Relaxed structures from a DFT study of Er on Ge's site in GeSi3 (P-4m2)

They can include metastable forms and reference structures, such as a clean host or a free molecule. Learned potentials proposed many of the starting structures, and made any amorphous part.

A periodic cell (ErGe23Si72, charge +1), relaxed in r2SCAN:
96
Lattice="7.7711 0 -10.9852 3.8855 11.6566 -5.4926 7.7711 3.8855 10.9852" pbc="T T T"
Si 9.66 9.666 -13.642
Si 9.707 7.717 -12.354
Si 13.619 11.642 -12.377
Si 9.708 11.652 -12.378
Ge 11.673 7.74 -10.988
Ge 11.663 11.633 -10.996
Si 7.762 1.584 -9.83
Si 7.76 5.721 -9.606
Si 11.665 5.805 -9.586
Si 7.83 9.678 -9.631
Si 11.682 9.693 -9.598
Si 15.501 13.616 -9.61
Si 9.662 1.816 -8.368
Si 9.705 5.769 -8.276
Si 5.92 9.745 -8.282
Si 9.742 9.679 -8.263
Si 13.619 9.699 -8.25
Si 13.586 13.589 -8.242
Si 5.874 3.823 -6.987
Si 9.679 3.796 -6.987
Si 9.698 7.736 -6.938
Si 5.839 7.778 -6.894
Si 13.6 7.762 -6.908
Si 9.792 11.627 -6.921
Si 13.629 11.645 -6.909
Si 6.02 11.856 -6.904
Ge 11.624 3.862 -5.565
Ge 7.777 3.847 -5.539
Ge 7.785 7.764 -5.5
Ge 11.634 7.772 -5.543
Ge 7.895 11.646 -5.494
Ge 11.705 11.641 -5.504
Ge 15.549 11.653 -5.488
Ge 3.891 7.716 -5.401
Si 11.603 5.831 -4.172
Si 7.776 1.927 -4.111
Si 3.934 1.958 -4.139
Si 3.905 5.751 -4.072
Si 7.772 5.802 -4.127
Si 7.786 9.707 -4.088
Si 11.66 9.702 -4.106
Si 15.545 9.709 -4.093
Si 11.663 13.586 -4.1
Si 15.547 13.598 -4.087
Si 3.897 9.741 -3.797
Si 5.846 1.918 -2.76
Si 5.855 5.791 -2.75
Si 9.703 5.815 -2.775
Si 13.536 5.885 -2.845
Si 13.596 9.717 -2.757
Si 9.728 13.59 -2.75
Si 13.601 13.594 -2.752
Si 5.906 9.652 -2.656
Si 9.729 9.7 -2.749
Si 1.936 3.888 -1.405
Si 5.818 3.856 -1.408
Si 9.652 3.882 -1.421
Si 13.433 4.09 -1.39
Si 5.871 7.711 -1.364
Si 9.722 7.755 -1.412
Si 13.587 7.776 -1.431
Si 9.725 11.656 -1.403
Si 13.598 11.658 -1.406
Ge 3.879 3.864 -0.01
Ge 7.741 3.874 0.001
Ge 11.55 3.888 0.012
Ge 15.525 7.602 -0.034
Ge 7.81 7.739 0.023
Ge 11.661 7.758 -0.013
Ge 7.791 11.648 0.001
Ge 15.533 11.565 -0.003
Ge 11.662 11.654 0.008
Ge 15.54 15.535 -0.007
Si 3.908 1.927 1.398
Si 7.784 5.809 1.419
Si 11.64 5.829 1.408
Si 7.79 9.711 1.403
Si 11.662 9.707 1.394
Si 11.665 13.623 1.414
Si 13.653 5.723 2.631
Si 5.834 5.811 2.743
Si 9.733 9.72 2.744
Si 13.602 9.693 2.727
Si 9.648 13.647 2.722
Si 9.715 5.825 2.761
Si 5.835 3.872 4.085
Si 9.719 3.878 4.09
Si 9.717 7.779 4.093
Si 9.719 11.678 4.105
Er 11.685 14.24 4.601
Ge 11.71 7.739 5.414
Ge 7.775 3.895 5.488
Ge 7.769 7.768 5.483
Si 7.772 5.834 6.891
Si 9.769 5.9 8.157
Si 9.712 9.697 8.234

A periodic cell (ErGe23Si72, charge +1), relaxed in r2SCAN:
96
Lattice="7.7711 0 -10.9852 3.8855 11.6566 -5.4926 7.7711 3.8855 10.9852" pbc="T T T"
Si 9.753 9.716 -13.755
Si 9.736 7.774 -12.41
Si 9.703 11.616 -12.353
Si 13.597 11.628 -12.358
Ge 11.659 7.775 -10.986
Ge 11.65 11.66 -10.964
Si 11.654 5.842 -9.576
Si 7.772 5.872 -9.569
Si 7.797 9.68 -9.625
Si 11.658 9.711 -9.574
Si 15.559 13.609 -9.553
Si 7.656 2.425 -9.137
Si 9.732 1.95 -8.163
Si 9.716 5.83 -8.234
Si 9.707 9.709 -8.238
Si 13.601 9.72 -8.235
Si 6.277 11.544 -7.313
Si 5.814 7.73 -6.864
Si 9.712 7.775 -6.893
Si 13.593 7.777 -6.899
Si 9.754 11.663 -6.905
Si 13.612 11.659 -6.892
Si 5.793 3.912 -6.847
Si 9.726 3.92 -6.846
Ge 7.758 3.886 -5.474
Ge 11.672 3.898 -5.453
Ge 3.877 7.835 -5.452
Ge 7.772 7.763 -5.493
Ge 11.652 7.782 -5.5
Ge 7.81 11.631 -5.474
Ge 11.68 11.661 -5.477
Ge 15.552 11.671 -5.485
Si 7.779 1.944 -4.073
Si 3.914 1.971 -4.106
Si 7.767 5.832 -4.074
Si 3.873 5.874 -4.059
Si 11.646 5.859 -4.087
Si 7.746 9.684 -4.065
Si 11.649 9.713 -4.088
Si 15.529 9.715 -4.1
Si 3.917 9.851 -4.127
Si 11.65 13.607 -4.086
Si 15.563 13.616 -4.089
Si 13.607 13.61 -2.756
Si 9.723 1.95 -2.73
Si 5.831 1.961 -2.732
Si 5.825 5.84 -2.732
Si 9.712 5.827 -2.738
Si 13.572 5.81 -2.744
Si 5.799 9.689 -2.725
Si 9.705 9.711 -2.748
Si 13.595 9.72 -2.75
Si 17.46 9.707 -2.745
Si 9.702 13.592 -2.739
Si 1.959 3.874 -1.381
Si 5.845 3.9 -1.392
Si 9.742 3.89 -1.388
Si 5.85 7.769 -1.372
Si 9.703 7.77 -1.401
Si 13.566 7.768 -1.423
Si 9.692 11.647 -1.405
Si 13.595 11.665 -1.418
Si 13.733 3.927 -1.344
Ge 15.562 11.65 -0.055
Er 0.605 0.617 0.02
Ge 3.901 3.899 0.01
Ge 7.79 3.893 0.009
Ge 11.717 3.891 -0.018
Ge 7.782 7.774 0.028
Ge 11.644 7.781 0.001
Ge 15.511 7.817 -0.013
Ge 7.772 11.671 0.025
Ge 11.646 11.651 -0.022
Si 3.865 1.956 1.395
Si 7.763 5.829 1.415
Si 11.608 5.829 1.386
Si 7.776 9.723 1.417
Si 11.644 9.721 1.398
Si 11.613 13.588 1.375
Si 13.592 13.436 2.635
Si 13.583 9.701 2.742
Si 5.822 5.83 2.751
Si 9.695 5.84 2.759
Si 9.718 9.743 2.761
Si 9.723 13.649 2.787
Si 13.432 5.821 2.864
Si 5.812 3.888 4.091
Si 9.707 3.89 4.084
Si 9.707 7.792 4.09
Si 9.727 11.688 4.103
Ge 7.767 3.881 5.483
Ge 11.633 3.887 5.506
Ge 7.764 7.773 5.487
Ge 11.624 7.828 5.523
Si 7.733 5.826 6.88
Si 9.709 5.85 8.186

A periodic cell (ErGe11Si36, charge +1), relaxed in r2SCAN:
48
Lattice="-3.8855 -7.7711 -5.4926 3.8855 -7.7711 5.4926 -7.7711 3.8855 5.4926" pbc="T T T"
Er -3.858 -7.633 -4.737
Si -5.909 -5.799 -2.728
Si -2.02 -11.689 -1.425
Si -5.811 -7.788 -1.415
Si -1.98 -7.783 -1.441
Si -5.855 -3.858 -1.37
Si -1.949 -3.855 -1.391
Ge -3.882 -7.782 -0.01
Ge -7.832 -3.888 -0.023
Ge -3.888 -3.891 -0.007
Si -3.905 -9.713 1.389
Si -0.013 -9.715 1.408
Si -0.003 -5.898 1.405
Si -7.781 -5.84 1.367
Si -3.891 -5.834 1.376
Si -7.777 -1.933 1.361
Si -3.911 -1.938 1.359
Si -0.038 -2.417 1.55
Si -0.029 -12.889 1.731
Si -5.834 -9.744 2.732
Si -1.972 -9.72 2.737
Si -9.72 -5.87 2.73
Si -5.836 -5.824 2.709
Si -1.959 -5.832 2.733
Si -5.841 -1.952 2.716
Si 1.941 -9.685 2.764
Si 1.928 -5.879 2.754
Si -2.002 -1.987 2.751
Si -9.685 -1.901 2.75
Si -5.794 -7.772 4.02
Si -5.799 -0.01 4.034
Si -5.92 -11.635 4.114
Si -1.968 -7.773 4.074
Si -5.833 -3.892 4.062
Si -1.985 -3.918 4.116
Si 2.014 -7.776 4.162
Ge -7.783 -7.685 5.314
Ge -0.01 -7.767 5.441
Ge -7.75 -0.145 5.386
Ge -3.906 -7.76 5.478
Ge -7.774 -3.902 5.455
Ge -3.922 -3.905 5.509
Ge -0.04 -3.889 5.503
Ge -3.893 -0.021 5.474
Si -3.903 -5.843 6.905
Si -0.06 -5.845 6.875
Si -3.9 -1.958 6.893
Si -1.968 -5.794 8.261

A periodic cell (ErGe23Si72, charge +1), relaxed in r2SCAN:
96
Lattice="7.7711 0 -10.9852 3.8855 11.6566 -5.4926 7.7711 3.8855 10.9852" pbc="T T T"
Er 11.646 11.713 -15.632
Si 9.699 7.752 -12.352
Si 9.728 11.661 -12.381
Si 13.572 11.659 -12.386
Ge 11.652 7.776 -10.977
Ge 11.651 11.659 -10.969
Si 11.659 5.832 -9.579
Si 7.777 5.86 -9.594
Si 7.754 9.747 -9.56
Si 11.65 9.717 -9.57
Si 15.548 13.61 -9.564
Si 7.767 2.608 -9.277
Si 9.759 1.975 -8.219
Si 9.717 5.829 -8.244
Si 9.705 9.717 -8.238
Si 13.592 9.71 -8.23
Si 5.818 9.767 -8.213
Si 5.807 3.916 -6.852
Si 9.725 3.918 -6.856
Si 5.867 7.779 -6.94
Si 9.715 7.776 -6.893
Si 13.591 7.77 -6.886
Si 9.714 11.659 -6.891
Si 13.595 11.661 -6.894
Si 5.709 11.664 -6.791
Ge 7.768 3.884 -5.483
Ge 11.671 3.896 -5.464
Ge 7.772 7.764 -5.498
Ge 11.653 7.769 -5.484
Ge 7.751 11.657 -5.527
Ge 11.651 11.66 -5.5
Ge 15.534 11.653 -5.492
Si 3.867 1.924 -4.068
Si 7.767 1.95 -4.077
Si 3.886 5.781 -4.094
Si 7.772 5.835 -4.087
Si 11.664 5.839 -4.066
Si 7.782 9.721 -4.112
Si 11.641 9.727 -4.096
Si 15.53 9.714 -4.091
Si 11.644 13.604 -4.094
Si 15.508 13.613 -4.111
Si 3.867 9.156 -3.852
Si 5.826 5.82 -2.755
Si 13.581 9.723 -2.758
Si 1.931 1.894 -2.726
Si 5.819 1.936 -2.747
Si 9.713 1.943 -2.744
Si 9.711 5.823 -2.745
Si 13.599 5.784 -2.716
Si 5.861 9.687 -2.733
Si 9.705 9.711 -2.745
Si 13.582 13.598 -2.749
Si 17.423 13.58 -2.729
Si 1.984 3.883 -1.452
Si 5.819 3.883 -1.402
Si 9.691 3.888 -1.399
Si 5.827 7.743 -1.377
Si 9.704 7.769 -1.403
Si 13.544 7.771 -1.441
Si 9.709 11.661 -1.408
Si 13.58 11.664 -1.402
Si 13.693 3.89 -1.301
Ge 15.54 7.914 -0.158
Ge 3.882 3.894 -0.003
Ge 7.756 3.886 -0.002
Ge 11.654 3.885 -0.038
Ge 7.776 7.765 0.012
Ge 11.641 7.778 0.005
Ge 7.772 11.667 -0.006
Ge 11.643 11.67 0.008
Ge 15.517 11.709 0.007
Si 3.9 1.942 1.381
Si 7.762 5.824 1.408
Si 11.63 5.824 1.382
Si 7.749 9.718 1.394
Si 11.642 9.725 1.402
Si 11.651 13.61 1.424
Si 5.822 1.948 2.749
Si 9.706 5.829 2.75
Si 9.693 9.708 2.735
Si 13.597 9.702 2.727
Si 5.824 5.827 2.753
Si 13.547 5.864 2.769
Si 9.715 13.638 2.776
Si 5.828 3.889 4.099
Si 9.702 3.888 4.085
Si 9.692 7.772 4.094
Si 9.673 11.661 4.058
Ge 11.658 11.504 5.361
Ge 7.769 3.886 5.502
Ge 11.643 3.888 5.482
Ge 11.623 7.73 5.508
Ge 7.759 7.761 5.502
Si 7.763 5.826 6.915
Si 9.713 9.727 8.217

A periodic cell (ErGe11Si36, atomic moments summing to 0.5 μB), relaxed in r2SCAN:
48
Lattice="-3.8855 -7.7711 -5.4926 3.8855 -7.7711 5.4926 -7.7711 3.8855 5.4926" pbc="T T T"
Si -5.932 -5.964 -2.754
Si -5.749 -3.956 -1.485
Si -1.941 -11.719 -1.442
Si -5.818 -7.881 -1.411
Si -1.907 -7.818 -1.437
Si -1.884 -3.864 -1.388
Ge -7.741 -3.943 -0.06
Ge -3.849 -7.798 -0.044
Ge -3.843 -3.934 -0.008
Si -3.855 -9.743 1.332
Si 0.042 -9.698 1.35
Si -7.749 -1.98 1.33
Si -7.771 -5.879 1.369
Si -3.875 -5.879 1.381
Si 0.024 -5.802 1.354
Si -3.868 -1.974 1.361
Si 0.012 -1.915 1.419
Si -0.053 -12.713 2.114
Si -5.787 -9.776 2.668
Si -1.916 -9.767 2.679
Si -9.701 -5.889 2.739
Si -5.83 -5.884 2.715
Si -1.921 -5.883 2.706
Si -5.817 -1.99 2.706
Si -1.931 -2.034 2.733
Si -9.624 -1.948 2.782
Si -5.704 -11.754 3.914
Si -5.795 -7.847 4.037
Si -1.915 -7.837 4.033
Si -5.807 -3.931 4.042
Si -5.811 -0.049 4.049
Si 2.058 -7.795 4.087
Si -1.954 -3.962 4.065
Ge -7.759 -7.786 5.433
Ge -3.861 -7.811 5.44
Ge 0.055 -7.848 5.388
Ge -7.734 -3.858 5.459
Ge -3.881 -3.943 5.474
Ge 0.004 -3.928 5.451
Ge -3.883 -0.055 5.472
Ge -7.72 0.06 5.489
Er -7.496 -11.018 5.837
Si -0.018 -5.914 6.779
Si -3.888 -5.887 6.856
Si -3.886 -1.996 6.867
Si -1.912 -5.925 8.15
Si -5.805 -5.834 8.224
Si -5.833 -2.006 8.212

A periodic cell (ErGe23Si72, atomic moments summing to 0.5 μB), relaxed in r2SCAN:
96
Lattice="7.7711 0 -10.9852 3.8855 11.6566 -5.4926 7.7711 3.8855 10.9852" pbc="T T T"
Si 9.734 9.691 -13.737
Si 9.72 7.764 -12.397
Si 9.707 11.614 -12.368
Si 13.609 11.627 -12.368
Ge 11.657 7.77 -10.987
Ge 11.657 11.661 -10.98
Er 8.109 0.7 -10.718
Si 11.656 5.837 -9.579
Si 7.77 5.863 -9.59
Si 7.796 9.709 -9.62
Si 11.663 9.717 -9.582
Si 15.571 13.622 -9.553
Si 7.719 2.81 -8.932
Si 9.776 1.937 -8.183
Si 9.714 5.825 -8.244
Si 9.714 9.715 -8.249
Si 13.606 9.721 -8.24
Si 5.963 11.569 -7.097
Si 5.808 3.879 -6.887
Si 9.731 3.904 -6.861
Si 5.82 7.752 -6.894
Si 9.707 7.778 -6.904
Si 13.597 7.78 -6.899
Si 9.737 11.66 -6.898
Si 13.616 11.665 -6.895
Ge 3.878 3.941 -5.469
Ge 7.764 3.879 -5.488
Ge 11.676 3.904 -5.462
Ge 3.894 7.849 -5.467
Ge 7.767 7.767 -5.5
Ge 11.648 7.787 -5.51
Ge 7.776 11.631 -5.521
Ge 11.674 11.668 -5.495
Ge 15.555 11.672 -5.489
Si 7.777 1.945 -4.078
Si 3.907 1.985 -4.105
Si 7.768 5.832 -4.089
Si 3.888 5.889 -4.083
Si 11.65 5.866 -4.095
Si 7.752 9.707 -4.086
Si 11.651 9.727 -4.096
Si 15.539 9.723 -4.095
Si 3.898 9.828 -4.08
Si 11.656 13.615 -4.093
Si 15.555 13.62 -4.09
Si 13.576 5.814 -2.756
Si 9.705 9.714 -2.759
Si 13.596 9.726 -2.755
Si 13.604 13.611 -2.756
Si 5.831 1.948 -2.741
Si 9.725 1.949 -2.744
Si 5.828 5.84 -2.741
Si 9.711 5.831 -2.75
Si 5.815 9.682 -2.73
Si 1.971 3.869 -1.432
Si 5.832 3.897 -1.404
Si 9.713 3.893 -1.402
Si 5.851 7.767 -1.373
Si 9.708 7.777 -1.407
Si 13.564 7.771 -1.434
Si 9.705 11.655 -1.41
Si 13.597 11.673 -1.413
Si 13.682 3.935 -1.348
Ge 15.534 7.831 -0.072
Ge 3.889 3.894 -0.002
Ge 7.772 3.898 -0.001
Ge 11.676 3.884 -0.035
Ge 7.787 7.775 0.024
Ge 11.647 7.783 -0.001
Ge 7.784 11.677 0.019
Ge 11.65 11.662 -0.015
Ge 15.556 11.671 -0.036
Si 3.891 1.938 1.372
Si 7.774 5.835 1.418
Si 11.617 5.824 1.373
Si 7.784 9.73 1.415
Si 11.65 9.729 1.4
Si 11.643 13.601 1.392
Si 5.824 1.94 2.742
Si 5.827 5.83 2.749
Si 13.593 9.699 2.737
Si 13.625 13.507 2.658
Si 9.711 5.841 2.761
Si 13.483 5.788 2.799
Si 9.722 9.742 2.763
Si 9.735 13.65 2.784
Si 5.824 3.889 4.09
Si 9.716 3.894 4.091
Si 9.717 7.795 4.098
Si 9.733 11.694 4.104
Ge 7.772 3.887 5.487
Ge 11.647 3.903 5.503
Ge 7.767 7.778 5.487
Si 7.754 5.837 6.887
Si 9.729 5.812 8.189
Si 9.715 9.717 8.226

A periodic cell (ErGe11Si36, charge +1, atomic moments summing to 1.1 μB), relaxed in r2SCAN:
48
Lattice="-3.8855 -7.7711 -5.4926 3.8855 -7.7711 5.4926 -7.7711 3.8855 5.4926" pbc="T T T"
Si -1.931 -9.765 -2.72
Si -5.897 -5.928 -2.726
Si -1.943 -11.715 -1.411
Si -5.811 -7.859 -1.389
Si -1.908 -7.817 -1.389
Si -5.796 -3.946 -1.431
Si -1.905 -3.861 -1.366
Ge -3.858 -7.8 -0.012
Ge -7.766 -3.934 0.011
Ge -3.868 -3.934 0.018
Er -11.201 -3.311 0.487
Si -3.841 -9.758 1.364
Si 0.061 -9.735 1.409
Si -7.776 -5.892 1.402
Si -3.861 -5.88 1.403
Si 0.035 -5.836 1.395
Si -7.757 -1.959 1.371
Si -3.869 -1.978 1.382
Si 0.007 -2.018 1.46
Si -0.018 -12.689 2.089
Si -1.913 -9.766 2.723
Si -5.806 -9.732 2.665
Si -5.817 -5.873 2.722
Si -1.909 -5.875 2.734
Si -5.814 -1.998 2.727
Si -1.942 -2.017 2.757
Si -9.623 -1.937 2.822
Si -5.631 -11.746 3.854
Si -5.776 -7.828 4.049
Si -1.888 -7.829 4.065
Si -1.943 -3.953 4.09
Si -5.814 -3.939 4.066
Si -5.817 -0.057 4.067
Si 2.163 -7.758 4.174
Ge -7.738 -7.79 5.418
Ge 0.098 -7.841 5.412
Ge -3.845 -7.805 5.456
Ge -7.726 -3.885 5.498
Ge -3.882 -3.937 5.481
Ge 0.008 -3.93 5.477
Ge -7.728 0.012 5.498
Ge -3.885 -0.046 5.475
Si 0.028 -5.914 6.805
Si -3.882 -5.882 6.865
Si -3.898 -1.992 6.868
Si -1.903 -5.941 8.143
Si -5.815 -1.993 8.241
Si -5.765 -5.799 8.277

A periodic cell (ErGe11Si36, charge +1), relaxed in HSE06:
48
Lattice="-3.8855 -7.7711 -5.4926 3.8855 -7.7711 5.4926 -7.7711 3.8855 5.4926" pbc="T T T"
Si -1.973 -9.777 -2.713
Si -1.882 -5.824 -2.652
Si -5.976 -5.864 -2.614
Si -1.949 -11.719 -1.397
Si -5.816 -7.844 -1.368
Si -1.908 -7.823 -1.396
Si -5.827 -3.879 -1.34
Si -1.908 -3.835 -1.344
Ge -3.851 -7.77 -0.003
Ge -3.862 -3.904 0.047
Ge -7.763 -3.944 0.071
Ge 0.029 -3.805 0.055
Si -3.822 -9.72 1.362
Si 0.037 -9.699 1.433
Si -7.807 -5.916 1.436
Si -3.868 -5.861 1.425
Si 0.015 -5.795 1.397
Si -3.857 -1.95 1.41
Si -7.771 -1.944 1.403
Si 0.03 -1.791 1.38
Si -0.083 -13.09 1.898
Si -5.796 -9.765 2.66
Si -5.839 -5.908 2.742
Si -1.901 -1.975 2.737
Si -1.922 -9.742 2.758
Si -1.914 -5.858 2.754
Si 1.929 -5.892 2.759
Si -5.815 -2.033 2.751
Si -5.364 -11.837 3.669
Si -5.795 -7.866 4.093
Si -1.864 -7.801 4.089
Si 2.153 -7.786 4.132
Si -5.823 -3.971 4.093
Si -1.931 -3.913 4.084
Si -5.838 -0.105 4.111
Ge 0.133 -7.84 5.43
Er -7.116 -11.017 5.537
Ge -7.767 -7.763 5.488
Ge -3.837 -7.816 5.461
Ge -7.749 -3.869 5.512
Ge -3.871 -3.935 5.484
Ge 0.002 -3.916 5.503
Ge -3.884 -0.061 5.502
Si 0.012 -5.905 6.826
Si -3.91 -5.886 6.855
Si -3.916 -2.003 6.887
Si -1.938 -6.059 8.121
Si -5.798 -5.821 8.262

A periodic cell (ErGe11Si36, net moment 1 μB), relaxed in HSE06:
48
Lattice="-3.8855 -7.7711 -5.4926 3.8855 -7.7711 5.4926 -7.7711 3.8855 5.4926" pbc="T T T"
Er -3.727 -7.282 -4.886
Si -1.957 -9.783 -2.758
Si -5.912 -5.871 -2.738
Si -1.977 -11.712 -1.437
Si -5.821 -7.841 -1.43
Si -1.951 -7.813 -1.447
Si -5.84 -3.907 -1.406
Si -1.918 -3.862 -1.379
Ge -3.875 -7.784 -0.04
Ge -7.826 -3.912 -0.048
Ge -3.883 -3.913 -0.008
Si -3.869 -9.727 1.335
Si -7.766 -1.957 1.337
Si 0.015 -9.744 1.372
Si -7.796 -5.853 1.364
Si -3.891 -5.858 1.375
Si 0 -5.868 1.367
Si -0.029 -2.105 1.44
Si -3.892 -1.952 1.359
Si -0.014 -12.634 2.046
Si -1.946 -9.758 2.704
Si -5.798 -9.74 2.668
Si -1.947 -5.863 2.718
Si -5.845 -5.843 2.704
Si -5.835 -1.962 2.705
Si -1.97 -2.03 2.744
Si -9.636 -1.927 2.778
Si -5.872 -11.657 4
Si -5.792 -7.804 4.011
Si -1.938 -7.813 4.049
Si -5.831 -3.905 4.049
Si -5.821 -0.02 4.042
Si 2.057 -7.773 4.128
Si -1.984 -3.947 4.095
Ge -7.761 -7.798 5.365
Ge 0.027 -7.804 5.41
Ge -3.885 -7.785 5.452
Ge -7.769 -3.905 5.454
Ge -3.915 -3.928 5.492
Ge -0.018 -3.914 5.466
Ge -7.739 -0.047 5.465
Ge -3.895 -0.028 5.462
Si -0.036 -5.875 6.827
Si -3.903 -5.868 6.879
Si -3.894 -1.969 6.866
Si -5.819 -5.823 8.249
Si -1.946 -5.846 8.206
Si -5.843 -1.997 8.214

A periodic cell (ErGe11Si36, charge -1), relaxed in HSE06:
48
Lattice="-3.8855 -7.7711 -5.4926 3.8855 -7.7711 5.4926 -7.7711 3.8855 5.4926" pbc="T T T"
Er -3.679 -7.087 -4.964
Si -5.896 -5.922 -2.759
Si -1.963 -9.798 -2.735
Si -1.956 -11.736 -1.438
Si -5.842 -7.862 -1.427
Si -1.935 -7.826 -1.438
Si -5.829 -3.952 -1.432
Si -1.938 -3.879 -1.388
Ge -7.81 -3.921 -0.057
Ge -3.879 -7.787 -0.05
Ge -3.898 -3.923 0.003
Ge 0.003 -3.829 0.008
Si -3.861 -9.734 1.324
Si -7.78 -1.975 1.339
Si 0.025 -9.736 1.362
Si -7.813 -5.855 1.372
Si -3.902 -5.868 1.384
Si -0.007 -5.81 1.351
Si -3.89 -1.958 1.372
Si -0.021 -1.937 1.439
Si -0.019 -12.5 2.194
Si -5.788 -9.767 2.656
Si -1.936 -9.786 2.697
Si -5.858 -5.86 2.709
Si -1.947 -5.89 2.716
Si 1.92 -5.899 2.713
Si -5.843 -1.966 2.709
Si -1.958 -2.045 2.753
Si -9.645 -1.947 2.783
Si -5.864 -11.698 3.978
Si -5.806 -7.832 4.005
Si -1.936 -7.843 4.046
Si -5.84 -3.913 4.045
Si 2.067 -7.786 4.12
Si -1.978 -3.972 4.083
Si -5.851 -0.022 4.059
Ge -7.754 -7.798 5.399
Ge -3.89 -7.802 5.447
Ge 0.034 -7.824 5.401
Ge -7.768 -3.876 5.47
Ge -3.913 -3.936 5.481
Ge -0.007 -3.931 5.461
Ge -3.912 -0.031 5.468
Si -0.023 -5.899 6.818
Si -3.904 -5.877 6.87
Si -3.898 -1.978 6.862
Si -1.935 -5.875 8.183
Si -5.819 -5.833 8.242

A periodic cell (ErGe11Si36, charge -2, net moment 1 μB), relaxed in HSE06:
48
Lattice="-3.8855 -7.7711 -5.4926 3.8855 -7.7711 5.4926 -7.7711 3.8855 5.4926" pbc="T T T"
Er -3.795 -6.991 -4.849
Si -1.985 -9.791 -2.766
Si -5.87 -5.954 -2.773
Si -1.959 -11.73 -1.462
Si -1.951 -7.824 -1.464
Si -5.853 -7.864 -1.433
Si -5.815 -3.964 -1.444
Si -1.932 -3.872 -1.413
Ge -3.886 -7.8 -0.054
Ge -7.803 -3.937 -0.071
Ge -3.881 -3.917 -0.007
Ge 0 -3.852 0.001
Si -3.872 -9.745 1.329
Si -0.01 -5.834 1.339
Si -7.76 -1.994 1.338
Si -0.005 -1.901 1.349
Si 0.026 -9.772 1.359
Si -7.807 -5.864 1.372
Si -3.891 -5.867 1.371
Si -3.865 -1.965 1.375
Si 0.019 -12.429 2.19
Si -5.792 -9.793 2.689
Si -1.937 -9.785 2.697
Si -5.841 -5.852 2.694
Si -1.945 -5.891 2.717
Si 1.902 -5.921 2.728
Si -5.821 -1.965 2.704
Si -1.912 -2.036 2.725
Si -9.624 -1.948 2.766
Si -5.795 -7.82 3.983
Si -1.937 -7.844 4.05
Si -5.84 -3.911 4.048
Si -5.941 -11.684 4.084
Si 2.08 -7.789 4.138
Si -1.971 -3.96 4.07
Si -5.844 -0.023 4.062
Ge -7.745 -7.798 5.357
Ge 0.035 -7.819 5.411
Ge -3.894 -7.811 5.451
Ge -7.786 -3.902 5.462
Ge -3.907 -3.939 5.482
Ge -0.001 -3.944 5.462
Ge -3.908 -0.053 5.487
Si -3.905 -5.879 6.877
Si -0.031 -5.899 6.852
Si -3.907 -1.994 6.889
Si -5.825 -5.818 8.238
Si -1.951 -5.836 8.224

A periodic cell (ErGe11Si36, charge +1), relaxed in DD-RSH-CAM:
48
Lattice="-3.8855 -7.7711 -5.4926 3.8855 -7.7711 5.4926 -7.7711 3.8855 5.4926" pbc="T T T"
Si -1.983 -9.777 -2.719
Si -1.883 -5.822 -2.651
Si -5.982 -5.865 -2.611
Si -1.951 -11.718 -1.404
Si -5.816 -7.846 -1.372
Si -1.907 -7.824 -1.405
Si -5.83 -3.88 -1.342
Si -1.909 -3.833 -1.346
Ge -3.849 -7.767 -0.005
Ge -3.864 -3.903 0.048
Ge -7.765 -3.945 0.074
Ge 0.028 -3.802 0.058
Si -3.821 -9.718 1.365
Si 0.036 -9.698 1.438
Si -7.812 -5.918 1.443
Si -3.869 -5.86 1.431
Si 0.018 -5.794 1.405
Si -7.772 -1.943 1.408
Si -3.858 -1.948 1.415
Si 0.024 -1.776 1.37
Si -0.088 -13.08 1.911
Si -5.796 -9.767 2.658
Si -5.842 -5.911 2.742
Si -1.9 -1.975 2.734
Si -1.923 -9.743 2.759
Si -1.913 -5.858 2.754
Si 1.93 -5.899 2.768
Si -5.816 -2.035 2.751
Si -5.355 -11.844 3.655
Si -5.797 -7.869 4.088
Si -1.86 -7.802 4.084
Si 2.174 -7.792 4.14
Si -5.823 -3.974 4.087
Si -1.931 -3.913 4.078
Si -5.841 -0.109 4.107
Ge 0.142 -7.843 5.424
Er -7.096 -10.997 5.538
Ge -7.769 -7.761 5.486
Ge -3.835 -7.817 5.459
Ge -7.749 -3.867 5.512
Ge -3.871 -3.935 5.484
Ge 0.001 -3.916 5.504
Ge -3.885 -0.062 5.503
Si 0.011 -5.909 6.827
Si -3.916 -5.887 6.858
Si -3.919 -2.003 6.895
Si -1.941 -6.068 8.116
Si -5.799 -5.82 8.265

A periodic cell (ErGe11Si36, net moment 1 μB), relaxed in DD-RSH-CAM:
48
Lattice="-3.8855 -7.7711 -5.4926 3.8855 -7.7711 5.4926 -7.7711 3.8855 5.4926" pbc="T T T"
Er -3.716 -7.282 -4.853
Si -1.96 -9.779 -2.76
Si -5.91 -5.872 -2.742
Si -1.95 -7.809 -1.456
Si -1.98 -11.712 -1.445
Si -5.821 -7.84 -1.435
Si -5.844 -3.908 -1.412
Si -1.923 -3.856 -1.383
Ge -7.834 -3.913 -0.05
Ge -3.872 -7.784 -0.041
Ge -3.887 -3.913 -0.008
Si -3.868 -9.725 1.341
Si -7.768 -1.958 1.34
Si 0.015 -9.747 1.374
Si -7.799 -5.853 1.369
Si -3.891 -5.858 1.38
Si 0.003 -5.869 1.373
Si -0.033 -2.121 1.443
Si -3.893 -1.95 1.361
Si -0.015 -12.618 2.057
Si -1.945 -9.758 2.705
Si -5.798 -9.742 2.668
Si -1.945 -5.862 2.718
Si 1.93 -5.889 2.727
Si -5.846 -5.842 2.702
Si -5.836 -1.962 2.702
Si -1.972 -2.028 2.744
Si 1.95 -9.703 2.757
Si -9.636 -1.921 2.777
Si -5.887 -11.659 3.997
Si -5.793 -7.804 4.003
Si -1.935 -7.812 4.045
Si -5.831 -3.904 4.042
Si -5.817 -0.021 4.034
Si 2.082 -7.776 4.136
Si -1.983 -3.947 4.09
Ge -7.762 -7.804 5.36
Ge -3.885 -7.785 5.45
Ge 0.037 -7.804 5.404
Ge -7.768 -3.904 5.453
Ge -3.915 -3.927 5.492
Ge -0.018 -3.914 5.468
Ge -7.739 -0.055 5.456
Ge -3.894 -0.029 5.463
Si -0.037 -5.878 6.83
Si -3.905 -5.868 6.884
Si -3.896 -1.97 6.873
Si -1.947 -5.846 8.204
